Relaxed structures from a DFT study of these cases:
- Cl on S's site with added H near the interface of amorphous HfO2 on monolayer MoS2
- Cl on S's site near the interface of amorphous HfO2 on monolayer MoS2

They can include metastable forms and reference structures, such as a clean host or a free molecule. Learned potentials proposed many of the starting structures, and made any amorphous part.

A periodic cell (ClH8Hf46Mo16O96S31, charge -4, net moment 1 μB), relaxed in r2SCAN+rVV10:
198
Lattice="12.6898 0 0 0 10.9897 0 0 0 19.6023" pbc="T T T"
S 6.668 1.192 1.345
S 3.424 1.212 1.397
S 5.059 3.939 1.39
S 5.045 9.389 1.429
S 0.289 1.221 1.528
S 9.909 1.244 1.502
S 1.861 3.958 1.489
S 8.321 3.967 1.454
S 11.445 3.992 1.506
S 0.301 6.744 1.503
S 3.442 6.698 1.458
S 6.687 6.694 1.453
S 9.843 6.738 1.501
S 1.872 9.472 1.483
S 8.237 9.519 1.518
S 11.409 9.499 1.533
Mo 5.05 0.265 2.851
Mo 6.684 3.004 2.894
Mo 1.9 0.314 3.037
Mo 8.26 0.461 2.966
Mo 3.49 3.024 2.983
Mo 1.897 5.791 3.037
Mo 5.077 5.763 2.969
Mo 8.249 5.782 3.03
Mo 3.476 8.533 3.014
Mo 6.606 8.521 3.002
Mo 11.418 0.32 3.111
Mo 0.318 3.063 3.08
Mo 9.88 3.056 3.06
Mo 11.426 5.824 3.066
Mo 0.313 8.56 3.066
Mo 9.822 8.565 3.056
S 3.596 1.197 4.52
S 5.133 3.878 4.495
S 6.635 6.687 4.543
S 5.085 9.527 4.536
S 8.149 9.574 4.51
S 0.338 1.228 4.635
S 8.192 3.89 4.569
S 1.961 3.96 4.592
S 11.43 4.007 4.623
S 0.343 6.72 4.614
S 3.526 6.685 4.555
S 9.798 6.725 4.615
S 1.926 9.469 4.598
S 11.404 9.451 4.62
S 9.742 1.265 4.682
Cl 6.278 1.166 6.475
H 8.236 10.12 6.661
H 10.741 7.485 6.817
H 8.448 3.451 7.135
O 1.681 2.029 7.231
H 5.61 5.608 7.347
O 11.33 2.618 7.389
O 11.511 7.561 7.4
O 8.648 10.587 7.404
O 11.342 10.768 7.355
Hf 10.023 1.207 7.469
O 0.856 4.784 7.631
O 6.088 6.42 7.575
O 2.898 6.681 7.596
O 4.62 4.037 7.761
O 3.653 9.845 7.947
O 8.399 2.943 7.966
O 1.244 9.776 8.049
Hf 2.866 4.802 8.229
Hf 2.355 0.565 8.362
Hf 0.308 2.877 8.356
O 10.396 5.029 8.414
O 4.283 1.31 8.45
O 6.818 9.09 8.534
Hf 11.999 9.338 8.452
Hf 5.392 10.581 8.538
Hf 5.885 2.732 8.556
Hf 12.131 5.892 8.582
Hf 2.622 8.223 8.721
O 0.646 7.523 9.14
O 6.87 0.869 9.299
Hf 6.489 7.173 9.29
O 9.748 0.77 9.422
O 0.334 1.166 9.37
Hf 8.434 10.086 9.425
O 2.305 3.23 9.538
O 6.786 4.417 9.534
O 8.415 6.447 9.454
O 10.035 8.877 9.47
Hf 8.916 4.429 9.601
O 4.531 7.826 9.624
O 0.044 4.302 10.039
O 2.882 5.633 10.114
O 2.426 0.211 10.351
O 12.467 9.715 10.422
O 5.26 2.625 10.512
O 11.482 6.575 10.457
O 10.475 3.239 10.581
O 5.112 10.584 10.575
O 2.393 8.301 10.87
O 7.757 8.57 10.857
Hf 9.516 7.375 10.957
O 7.894 2.745 11.06
O 5.906 6.258 11.145
Hf 0.487 0.529 11.245
Hf 0.21 7.92 11.222
Hf 9.598 1.621 11.293
Hf 2.068 4.085 11.334
O 8.169 10.985 11.322
Hf 6.339 1.104 11.362
O 9.558 5.365 11.427
Hf 3.967 6.83 11.377
Hf 6.161 4.202 11.533
Hf 11.484 4.733 11.66
Hf 3.409 10.16 11.741
O 0.778 5.627 11.996
O 1.062 2.357 12.103
O 10.954 8.285 12.148
O 11.339 0.805 12.198
O 4.141 4.534 12.179
O 4.638 8.603 12.433
O 1.474 10.307 12.537
Hf 7.575 9.37 12.753
O 3.956 0.634 12.913
O 6.139 2.511 13.03
O 8.597 7.451 13.002
O 7.497 4.741 13.051
O 0.792 7.977 13.097
O 6.461 10.95 13.162
O 9.127 1.764 13.3
O 3.061 6.672 13.293
O 11.617 3.659 13.387
O 9.275 9.896 13.514
O 2.064 4.125 13.623
O 11.501 6.229 13.716
Hf 1.084 6.163 14.044
Hf 10.497 0.431 14.126
Hf 0.636 2.685 14.147
Hf 10.371 8.016 14.075
O 5.332 6.08 14.216
Hf 7.836 3.071 14.273
Hf 4.405 7.927 14.337
Hf 5.201 0.967 14.41
Hf 3.912 4.616 14.422
Hf 7.38 6.348 14.396
O 6.556 8.404 14.418
Hf 0.926 9.541 14.403
O 11.574 9.671 14.547
O 1.028 0.63 14.665
O 2.862 9.162 14.864
O 4.063 2.594 15.047
Hf 10.867 4.852 15.216
O 9.317 6.249 15.163
O 11.758 1.833 15.341
O 0.236 4.627 15.343
O 0.651 7.613 15.432
O 6.823 1.85 15.535
O 9.492 3.339 15.464
O 7.131 4.596 15.503
O 2.663 5.798 15.559
O 5.025 10.319 15.569
O 9.503 0.601 15.795
O 9.272 8.774 15.869
O 1.576 2.683 16.099
O 4.565 7.869 16.376
O 11.3 6.586 16.501
O 7.181 6.997 16.479
O 4.605 4.567 16.552
Hf 6.409 8.954 16.611
Hf 0.597 0.801 16.717
O 0.945 9.758 16.666
Hf 3.208 9.586 16.858
Hf 10.535 2.154 17.038
Hf 3.548 2.566 17.04
Hf 9.479 7.19 17.147
O 7.399 10.604 17.098
O 2.661 0.61 17.235
O 11.15 4.137 17.174
Hf 0.547 4.062 17.315
Hf 6.523 5.132 17.326
Hf 0.135 7.803 17.301
Hf 9.573 10.261 17.343
O 11.387 0.201 17.398
Hf 7.035 1.605 17.531
Hf 3.115 6.056 17.498
O 5.077 1.62 17.833
O 2.369 7.989 17.792
O 0.941 5.995 17.889
O 10.91 8.561 17.931
O 12.565 2.281 18.002
O 2.574 4.067 18.045
O 7.119 3.486 18.108
O 4.966 9.592 18.085
O 9.05 1.338 18.157
O 8.482 5.693 18.196
O 8.247 8.599 18.227
O 5.001 6.123 18.477
H 5.13 10.438 18.528
H 8.816 5.005 18.788
H 8.148 8.659 19.197
H 5.182 6.593 19.303

A periodic cell (ClH8Hf46Mo16O96S31, charge -4, net moment 1 μB), relaxed in r2SCAN+rVV10:
198
Lattice="12.6898 0 0 0 10.9897 0 0 0 19.6023" pbc="T T T"
S 4.445 1.205 1.436
S 7.664 1.208 1.369
S 6.038 3.975 1.395
S 10.848 1.236 1.52
S 12.422 3.932 1.516
S 2.803 3.962 1.47
S 9.253 3.96 1.473
S 1.285 6.708 1.484
S 4.402 6.729 1.502
S 7.641 6.709 1.451
S 10.828 6.706 1.473
S 6.038 9.394 1.452
S 9.241 9.479 1.507
S 12.422 9.484 1.525
S 2.861 9.574 1.624
S 1.379 1.12 1.671
Mo 6.061 0.266 2.887
Mo 4.425 3.058 2.907
Mo 9.204 0.346 3.024
Mo 7.606 3.034 2.959
Mo 2.854 5.768 3.049
Mo 6.043 5.779 2.992
Mo 9.216 5.797 3.018
Mo 7.621 8.527 3.015
Mo 10.823 8.53 3.037
Mo 12.328 0.287 3.126
Mo 1.307 3.04 3.105
Mo 10.809 3.064 3.071
Mo 12.402 5.783 3.051
Mo 1.266 8.482 3.074
Mo 4.471 8.543 3.062
Mo 3.111 0.41 3.26
S 7.515 1.222 4.531
S 6 3.898 4.517
S 9.199 9.456 4.549
S 2.948 3.907 4.612
S 9.158 3.964 4.566
S 12.399 3.978 4.626
S 1.296 6.662 4.638
S 4.479 6.683 4.577
S 7.614 6.697 4.562
S 10.787 6.699 4.59
S 2.857 9.395 4.648
S 12.399 9.415 4.618
S 6.048 9.507 4.571
S 1.271 1.18 4.684
S 10.721 1.252 4.664
Cl 4.212 0.9 5.661
H 8.974 10.139 6.617
H 11.444 7.567 6.702
H 8.913 3.451 7.102
O 12.165 7.631 7.347
O 9.148 10.761 7.342
O 11.908 10.769 7.262
Hf 10.671 1.252 7.419
O 2.589 2.46 7.446
O 11.991 2.651 7.417
H 6.228 5.526 7.36
O 6.688 6.354 7.57
O 1.494 4.873 7.656
O 3.622 6.587 7.732
O 8.871 2.908 7.912
O 5.32 3.916 7.852
O 4.341 9.815 7.86
O 1.923 9.866 7.914
Hf 3.144 0.644 8.128
Hf 3.519 4.644 8.266
O 10.993 5.073 8.345
O 5.18 1.158 8.365
Hf 0.94 2.975 8.435
Hf 0.006 9.404 8.362
Hf 0.059 5.952 8.547
O 7.566 9.002 8.513
Hf 3.254 8.266 8.603
Hf 6.611 2.658 8.659
Hf 5.992 10.26 8.843
O 1.281 7.614 9.071
O 7.518 0.726 9.246
O 1.029 1.16 9.235
Hf 7.195 7.06 9.269
O 10.417 0.808 9.376
O 9.122 6.505 9.436
O 10.726 8.917 9.431
Hf 9.113 10.112 9.375
O 7.474 4.508 9.587
Hf 9.607 4.466 9.601
O 5.311 8.119 9.591
O 2.91 3.286 9.743
O 0.528 4.38 9.922
O 3.185 0.228 10.221
O 3.748 5.574 10.203
O 0.45 9.805 10.341
O 5.983 2.604 10.543
O 12.198 6.641 10.469
O 11.126 3.267 10.587
O 3.06 8.363 10.737
O 5.834 10.611 10.787
Hf 10.226 7.434 10.939
O 8.459 8.601 10.873
O 8.575 2.713 10.982
Hf 1.224 0.616 11.128
O 6.51 6.288 11.148
Hf 0.879 8.049 11.165
Hf 10.334 1.614 11.266
Hf 4.623 7.041 11.275
O 8.899 10.988 11.308
Hf 7.133 1.117 11.417
O 10.26 5.415 11.383
Hf 3.002 4.1 11.529
Hf 6.874 4.218 11.578
Hf 12.199 4.764 11.652
Hf 4.044 10.271 11.791
O 1.514 5.484 12.005
O 12.077 0.834 12.149
O 1.818 2.36 12.129
O 11.659 8.356 12.138
O 4.944 4.266 12.357
O 5.204 8.682 12.494
O 2.089 10.322 12.458
Hf 8.289 9.364 12.768
O 4.572 0.681 13.022
O 6.913 2.476 13.047
O 8.238 4.729 13.045
O 9.316 7.462 13.006
O 1.546 7.96 13.023
O 3.777 6.586 13.124
O 7.163 10.94 13.187
O 9.839 1.772 13.266
O 12.328 3.655 13.383
O 9.986 9.912 13.512
O 2.81 4.1 13.739
O 12.213 6.231 13.662
Hf 1.813 6.155 14.005
Hf 11.217 0.446 14.098
Hf 1.347 2.667 14.147
Hf 11.089 8.02 14.07
O 6.057 6.031 14.195
Hf 8.562 3.06 14.309
Hf 5.041 7.813 14.329
Hf 5.922 0.951 14.447
Hf 8.09 6.35 14.395
O 7.211 8.379 14.386
Hf 1.634 9.536 14.368
Hf 4.678 4.551 14.482
O 12.289 9.679 14.526
O 1.75 0.613 14.658
O 3.566 9.15 14.85
O 4.806 2.562 15.129
O 10.03 6.226 15.143
Hf 11.597 4.849 15.187
O 12.475 1.824 15.332
O 0.967 4.652 15.342
O 1.343 7.622 15.373
O 10.225 3.33 15.457
O 7.834 4.592 15.502
O 3.481 5.958 15.476
O 7.544 1.846 15.568
O 5.718 10.361 15.645
O 10.226 0.599 15.769
O 9.978 8.759 15.84
O 2.275 2.668 16.112
O 12.015 6.602 16.446
O 5.273 7.869 16.35
O 7.893 6.987 16.46
O 5.324 4.581 16.567
Hf 7.106 8.94 16.607
O 1.661 9.751 16.635
Hf 1.303 0.79 16.713
Hf 3.927 9.595 16.849
Hf 11.25 2.148 17.034
Hf 4.25 2.534 17.096
Hf 10.198 7.181 17.123
O 8.113 10.591 17.07
O 11.86 4.144 17.156
O 3.366 0.603 17.263
Hf 1.251 4.058 17.314
Hf 7.253 5.125 17.341
Hf 0.85 7.811 17.259
Hf 10.285 10.255 17.322
O 12.101 0.185 17.372
Hf 3.843 6.084 17.466
Hf 7.747 1.581 17.567
O 1.661 6.006 17.818
O 3.079 7.997 17.773
O 5.801 1.663 17.905
O 11.619 8.554 17.902
O 0.563 2.271 17.994
O 3.282 4.095 18.009
O 7.904 3.475 18.077
O 5.677 9.488 18.105
O 9.778 1.296 18.151
O 9.206 5.705 18.199
O 8.951 8.59 18.201
O 5.729 6.14 18.464
H 9.553 5.017 18.782
H 5.853 10.182 18.754
H 8.88 8.596 19.171
H 5.851 6.607 19.302

A periodic cell (ClH8Hf46Mo16O96S31, charge -3), relaxed in r2SCAN+rVV10:
198
Lattice="12.6898 0 0 0 10.9897 0 0 0 19.6023" pbc="T T T"
S 4.762 1.43 1.409
S 7.964 1.448 1.351
S 7.908 6.902 1.445
S 11.13 6.893 1.439
S 9.547 9.693 1.421
S 11.151 1.456 1.467
S 0.063 4.156 1.499
S 9.529 4.17 1.462
S 1.621 6.911 1.491
S 0.044 9.684 1.456
S 6.342 9.671 1.458
S 1.652 1.404 1.573
S 6.213 4.141 1.579
S 3.236 4.157 1.627
S 4.728 6.973 1.575
S 3.17 9.789 1.58
Mo 6.405 0.576 2.873
Mo 9.52 0.542 2.968
Mo 7.929 3.227 2.984
Mo 11.113 3.274 3.039
Mo 0.025 6.003 3.038
Mo 9.51 6.016 2.997
Mo 1.564 8.723 3.048
Mo 11.127 8.749 2.968
Mo 7.944 8.752 2.977
Mo 12.656 0.489 3.052
Mo 1.596 3.256 3.121
Mo 3.17 6.051 3.12
Mo 6.36 6.051 3.069
Mo 4.77 8.812 3.078
Mo 3.313 0.674 3.156
Mo 4.689 3.029 3.183
S 7.901 1.439 4.545
S 11.084 6.93 4.533
S 9.53 9.667 4.49
S 6.386 9.778 4.539
S 1.522 1.402 4.648
S 11.039 1.431 4.593
S 6.343 4.152 4.6
S 9.485 4.179 4.557
S 12.673 4.192 4.622
S 4.788 6.976 4.637
S 7.962 6.96 4.587
S 12.676 9.64 4.565
S 3.152 9.712 4.617
S 3.173 4.211 4.713
S 1.566 6.931 4.654
Cl 4.576 1.5 5.27
H 8.905 10.089 6.622
H 11.425 7.468 6.697
H 8.859 3.394 7.111
O 2.403 2.128 7.341
H 6.21 5.46 7.314
O 9.058 10.724 7.334
O 11.822 10.681 7.279
Hf 10.606 1.189 7.439
O 11.925 2.588 7.424
O 12.125 7.538 7.366
O 6.625 6.305 7.547
O 1.463 4.766 7.649
O 3.555 6.593 7.654
O 5.237 3.865 7.816
O 4.221 9.793 7.845
O 8.814 2.836 7.909
O 1.824 9.787 7.989
Hf 3.478 4.685 8.232
Hf 3.014 0.537 8.319
O 5.07 1.09 8.325
Hf 0.904 2.865 8.405
O 10.937 4.994 8.37
Hf 12.582 9.309 8.402
O 7.472 8.954 8.497
Hf 6.507 2.592 8.64
Hf 0.009 5.848 8.566
Hf 3.172 8.209 8.633
Hf 5.894 10.204 8.845
O 1.22 7.511 9.098
O 7.414 0.66 9.238
O 0.934 1.1 9.323
Hf 7.109 7.016 9.254
O 10.334 0.746 9.379
O 9.026 6.425 9.428
O 10.628 8.85 9.425
Hf 9.016 10.053 9.376
O 2.892 3.203 9.629
O 7.383 4.415 9.571
Hf 9.518 4.39 9.604
O 5.207 8.065 9.578
O 0.515 4.278 9.953
O 3.6 5.558 10.147
O 3.082 0.184 10.327
O 0.358 9.702 10.375
O 5.882 2.531 10.523
O 12.096 6.554 10.454
O 11.043 3.194 10.588
O 2.979 8.301 10.774
O 5.714 10.559 10.786
Hf 10.125 7.355 10.94
O 8.358 8.531 10.858
O 8.481 2.643 10.993
O 6.413 6.219 11.107
Hf 1.09 0.517 11.205
Hf 0.791 7.935 11.188
Hf 10.232 1.55 11.281
Hf 4.528 6.955 11.294
O 8.798 10.921 11.302
Hf 7.03 1.056 11.419
Hf 2.836 4.026 11.444
O 10.163 5.338 11.384
Hf 6.757 4.154 11.557
Hf 12.104 4.688 11.65
Hf 3.956 10.175 11.852
O 1.41 5.468 11.986
O 1.702 2.302 12.108
O 11.554 8.262 12.139
O 11.959 0.753 12.185
O 4.791 4.249 12.272
O 5.157 8.594 12.488
O 1.998 10.239 12.503
Hf 8.173 9.287 12.764
O 6.782 2.425 13.037
O 8.123 4.665 13.027
O 9.202 7.387 12.996
O 4.467 0.591 13.069
O 3.669 6.55 13.133
O 1.429 7.894 13.051
O 7.064 10.879 13.187
O 9.728 1.692 13.276
O 12.231 3.588 13.378
O 9.869 9.83 13.518
O 2.694 4.037 13.69
O 12.111 6.159 13.667
Hf 1.707 6.083 14.007
Hf 11.094 0.361 14.132
Hf 1.243 2.601 14.15
Hf 10.975 7.945 14.073
O 5.947 5.95 14.167
Hf 8.458 3.003 14.289
Hf 4.949 7.743 14.338
Hf 4.561 4.47 14.443
Hf 7.98 6.276 14.391
O 7.112 8.304 14.393
Hf 1.529 9.457 14.4
Hf 5.83 0.873 14.471
O 12.177 9.596 14.541
O 1.636 0.543 14.668
O 3.479 9.09 14.852
O 4.7 2.493 15.11
O 9.923 6.162 15.138
Hf 11.491 4.779 15.188
O 12.364 1.759 15.336
O 0.862 4.572 15.339
O 1.266 7.542 15.394
O 7.46 1.772 15.548
O 10.116 3.264 15.452
O 7.727 4.519 15.495
O 3.369 5.852 15.465
O 5.633 10.281 15.677
O 10.112 0.526 15.803
O 9.855 8.699 15.868
O 2.175 2.6 16.107
O 11.911 6.543 16.435
O 5.172 7.776 16.353
O 7.779 6.903 16.46
O 5.214 4.502 16.55
Hf 7.015 8.861 16.627
Hf 1.207 0.72 16.719
O 1.567 9.678 16.651
Hf 3.838 9.518 16.865
Hf 11.15 2.078 17.041
Hf 4.153 2.474 17.084
Hf 10.092 7.111 17.118
O 8.014 10.515 17.116
O 11.753 4.079 17.16
O 3.273 0.533 17.27
Hf 1.145 3.987 17.315
Hf 7.142 5.047 17.336
Hf 0.747 7.738 17.27
O 12.004 0.111 17.38
Hf 3.737 6 17.448
Hf 10.183 10.183 17.375
Hf 7.669 1.52 17.541
O 1.549 5.933 17.829
O 2.984 7.916 17.783
O 5.723 1.604 17.859
O 11.511 8.478 17.922
O 0.46 2.202 17.998
O 3.171 4.018 18.019
O 7.819 3.412 18.082
O 5.581 9.352 18.137
O 9.693 1.228 18.179
O 9.095 5.649 18.204
O 8.828 8.499 18.224
O 5.6 6.018 18.483
H 9.453 4.947 18.766
H 5.787 9.986 18.84
H 8.689 8.325 19.165
H 5.676 6.515 19.315

A periodic cell (ClH8Hf46Mo16O96S31, charge -2, net moment 1 μB), relaxed in r2SCAN+rVV10:
198
Lattice="12.6898 0 0 0 10.9897 0 0 0 19.6023" pbc="T T T"
S 11.108 6.945 1.439
S 0.034 9.732 1.44
S 7.821 1.444 1.549
S 1.582 1.486 1.463
S 4.724 1.509 1.478
S 11.105 1.495 1.477
S 0.02 4.213 1.481
S 3.18 4.248 1.519
S 6.332 4.246 1.49
S 9.511 4.194 1.482
S 1.602 6.966 1.481
S 7.901 6.981 1.471
S 3.19 9.721 1.465
S 9.528 9.748 1.451
S 4.742 7.025 1.559
S 6.33 9.842 1.596
Mo 3.167 0.557 2.981
Mo 9.536 0.556 3.02
Mo 12.688 0.561 3.021
Mo 4.779 3.313 3.016
Mo 7.915 3.324 3.045
Mo 11.107 3.317 3.045
Mo 0.007 6.054 3.023
Mo 9.503 6.051 3.006
Mo 1.597 8.802 3.018
Mo 7.964 8.799 3.029
Mo 11.128 8.8 2.972
Mo 1.596 3.303 3.059
Mo 3.168 6.069 3.079
Mo 6.344 6.076 3.06
Mo 4.75 8.839 3.092
Mo 6.17 0.677 3.191
S 11.087 6.975 4.53
S 0.011 9.702 4.545
S 9.557 9.698 4.53
S 1.607 1.454 4.57
S 7.957 1.492 4.612
S 11.083 1.47 4.6
S 0.004 4.236 4.596
S 3.204 4.195 4.628
S 6.35 4.227 4.617
S 9.512 4.239 4.591
S 1.573 6.984 4.609
S 4.763 6.989 4.633
S 7.949 6.979 4.595
S 6.377 9.723 4.639
S 3.159 9.754 4.611
Cl 5.031 1.373 5.354
H 8.906 10.089 6.654
H 11.356 7.442 6.779
H 8.907 3.379 7.133
O 2.415 2.058 7.288
O 9.063 10.739 7.348
O 11.821 10.653 7.277
O 11.957 2.573 7.405
H 6.219 5.433 7.359
O 12.118 7.51 7.371
Hf 10.628 1.179 7.488
O 6.628 6.292 7.55
O 1.492 4.747 7.633
O 3.563 6.597 7.638
O 5.239 3.859 7.807
O 4.221 9.776 7.848
O 8.854 2.808 7.92
O 1.822 9.755 7.987
Hf 3.498 4.701 8.25
Hf 3.011 0.504 8.332
O 5.048 1.075 8.378
Hf 0.945 2.84 8.377
O 10.938 4.978 8.366
Hf 12.579 9.282 8.409
O 7.476 8.949 8.494
Hf 6.492 2.567 8.643
Hf 0.018 5.814 8.572
Hf 3.173 8.195 8.645
Hf 5.889 10.191 8.86
O 1.222 7.485 9.097
O 7.414 0.649 9.245
O 0.953 1.086 9.318
Hf 7.114 7.016 9.258
O 10.36 0.718 9.407
O 9.024 6.406 9.433
O 10.624 8.83 9.422
Hf 9.016 10.041 9.392
O 2.897 3.188 9.606
O 7.388 4.381 9.564
Hf 9.52 4.373 9.607
O 5.211 8.057 9.587
O 0.519 4.251 9.937
O 3.6 5.548 10.149
O 3.076 0.155 10.341
O 0.358 9.682 10.376
O 5.879 2.518 10.53
O 12.098 6.531 10.454
O 11.044 3.174 10.588
O 2.979 8.277 10.785
O 5.716 10.542 10.801
Hf 10.125 7.335 10.944
O 8.357 8.518 10.859
O 8.484 2.63 11.012
O 6.418 6.202 11.1
Hf 1.087 0.496 11.207
Hf 0.793 7.912 11.191
Hf 10.232 1.539 11.304
Hf 4.534 6.938 11.307
O 8.797 10.908 11.311
Hf 7.028 1.045 11.428
Hf 2.834 4 11.438
O 10.166 5.319 11.387
Hf 6.76 4.14 11.554
Hf 12.107 4.664 11.645
Hf 3.953 10.155 11.864
O 1.414 5.445 11.979
O 1.702 2.286 12.102
O 11.554 8.242 12.141
O 11.961 0.737 12.201
O 4.788 4.246 12.267
O 5.161 8.574 12.498
O 1.992 10.223 12.51
Hf 8.173 9.274 12.769
O 6.774 2.415 13.042
O 8.119 4.657 13.03
O 9.198 7.373 12.997
O 4.459 0.575 13.078
O 3.668 6.536 13.144
O 1.426 7.875 13.055
O 7.064 10.867 13.195
O 9.729 1.674 13.293
O 12.228 3.57 13.377
O 9.87 9.813 13.526
O 2.693 4.018 13.686
O 12.113 6.141 13.666
Hf 1.705 6.064 14.005
Hf 11.096 0.341 14.145
Hf 1.24 2.582 14.148
Hf 10.975 7.927 14.074
O 5.945 5.937 14.176
Hf 8.457 2.995 14.284
Hf 4.947 7.729 14.347
Hf 4.56 4.455 14.438
Hf 7.978 6.266 14.394
O 7.11 8.296 14.402
Hf 1.528 9.439 14.404
Hf 5.825 0.859 14.471
O 12.175 9.573 14.556
O 1.627 0.525 14.674
O 3.481 9.082 14.86
O 4.7 2.483 15.112
O 9.921 6.152 15.14
Hf 11.488 4.765 15.185
O 12.361 1.745 15.345
O 0.859 4.554 15.336
O 1.279 7.522 15.398
O 7.456 1.765 15.544
O 10.11 3.253 15.458
O 7.729 4.507 15.5
O 3.367 5.828 15.469
O 5.632 10.279 15.697
O 10.105 0.515 15.816
O 9.845 8.691 15.88
O 2.174 2.581 16.107
O 11.91 6.537 16.426
O 5.172 7.773 16.366
O 7.776 6.896 16.47
O 5.213 4.485 16.565
Hf 7.015 8.854 16.627
Hf 1.202 0.705 16.723
O 1.567 9.663 16.659
Hf 3.837 9.504 16.873
Hf 11.143 2.069 17.046
Hf 4.152 2.457 17.081
Hf 10.091 7.099 17.118
O 8.007 10.506 17.144
O 11.749 4.072 17.163
O 3.268 0.519 17.287
Hf 1.141 3.972 17.307
Hf 7.136 5.036 17.332
Hf 0.746 7.722 17.268
O 11.998 0.102 17.396
Hf 3.731 5.98 17.446
Hf 10.179 10.171 17.381
Hf 7.666 1.518 17.523
O 1.545 5.915 17.841
O 2.987 7.898 17.794
O 5.722 1.59 17.875
O 11.515 8.461 17.932
O 0.456 2.194 18.004
O 3.167 3.994 18.023
O 7.806 3.405 18.103
O 9.68 1.23 18.195
O 9.09 5.644 18.218
O 8.84 8.488 18.242
O 5.589 9.34 18.171
O 5.594 6.022 18.487
H 9.457 4.909 18.726
H 5.797 10.056 18.787
H 5.708 6.66 19.206
H 8.689 8.29 19.176
